Relaxed structures: LaH2I

In LaH2I, every H atom was replaced by Cl or Br. Each began in the structure of LaH2I, and the atoms and the lattice relaxed within its symmetry.

LaH2I (R-3m), relaxed in LDA (VASP):
{"group": "R-3m", "cell": {"a": 4.035, "c": 33.09}, "sites": [["H", "6c", 0, 0, 0.1885], ["H", "6c", 0, 0, 0.4549], ["I", "6c", 0, 0, 0.2837], ["La", "6c", 0, 0, 0.1157]]}

LaH2I (R-3m), relaxed in HSE06+D3(BJ) (our DFT code):
{"group": "R-3m", "cell": {"a": 4.045, "c": 33.088}, "sites": [["H", "6c", 0, 0, 0.1882], ["H", "6c", 0, 0, 0.4547], ["I", "6c", 0, 0, 0.2846], ["La", "6c", 0, 0, 0.1156]]}

LaH2I (R-3m), relaxed in vdW-DF-cx (SIESTA):
{"group": "R-3m", "cell": {"a": 4.083, "c": 33.835}, "sites": [["H", "6c", 0, 0, 0.1878], ["H", "6c", 0, 0, 0.4554], ["I", "6c", 0, 0, 0.2834], ["La", "6c", 0, 0, 0.1163]]}

LaCl2I (R-3m), unstable to distortion according to a learned potential, relaxed in rVV10 (our DFT code):
{"group": "R-3m", "cell": {"a": 4.992, "c": 34.452}, "sites": [["Cl", "6c", 0, 0, 0.1878], ["Cl", "6c", 0, 0, 0.4399], ["I", "6c", 0, 0, 0.291], ["La", "6c", 0, 0, 0.1031]]}

LaCl2I (R-3m), unstable to distortion according to a learned potential, relaxed in HSE06+D3(BJ) (our DFT code):
{"group": "R-3m", "cell": {"a": 4.906, "c": 33.676}, "sites": [["Cl", "6c", 0, 0, 0.1879], ["Cl", "6c", 0, 0, 0.4402], ["I", "6c", 0, 0, 0.291], ["La", "6c", 0, 0, 0.1027]]}

LaCl2I (R-3m), unstable to distortion according to a learned potential, relaxed in vdW-DF-cx (SIESTA):
{"group": "R-3m", "cell": {"a": 4.951, "c": 34.288}, "sites": [["Cl", "6c", 0, 0, 0.1881], ["Cl", "6c", 0, 0, 0.4421], ["I", "6c", 0, 0, 0.2897], ["La", "6c", 0, 0, 0.1036]]}

LaBr2I (R-3m), unstable to distortion according to a learned potential, relaxed in rVV10 (our DFT code):
{"group": "R-3m", "cell": {"a": 5.268, "c": 34.179}, "sites": [["Br", "6c", 0, 0, 0.1887], ["Br", "6c", 0, 0, 0.4337], ["I", "6c", 0, 0, 0.2941], ["La", "6c", 0, 0, 0.0983]]}

LaBr2I (R-3m), unstable to distortion according to a learned potential, relaxed in LDA (VASP):
{"group": "R-3m", "cell": {"a": 5.113, "c": 33.418}, "sites": [["Br", "6c", 0, 0, 0.1891], ["Br", "6c", 0, 0, 0.4343], ["I", "6c", 0, 0, 0.2928], ["La", "6c", 0, 0, 0.0988]]}

LaBr2I (R-3m), unstable to distortion according to a learned potential, relaxed in HSE06+D3(BJ) (our DFT code):
{"group": "R-3m", "cell": {"a": 5.161, "c": 33.241}, "sites": [["Br", "6c", 0, 0, 0.1889], ["Br", "6c", 0, 0, 0.4344], ["I", "6c", 0, 0, 0.2941], ["La", "6c", 0, 0, 0.0979]]}

LaBr2I (R-3m), unstable to distortion according to a learned potential, relaxed in vdW-DF-cx (SIESTA):
{"group": "R-3m", "cell": {"a": 5.221, "c": 33.829}, "sites": [["Br", "6c", 0, 0, 0.189], ["Br", "6c", 0, 0, 0.4362], ["I", "6c", 0, 0, 0.2932], ["La", "6c", 0, 0, 0.0986]]}
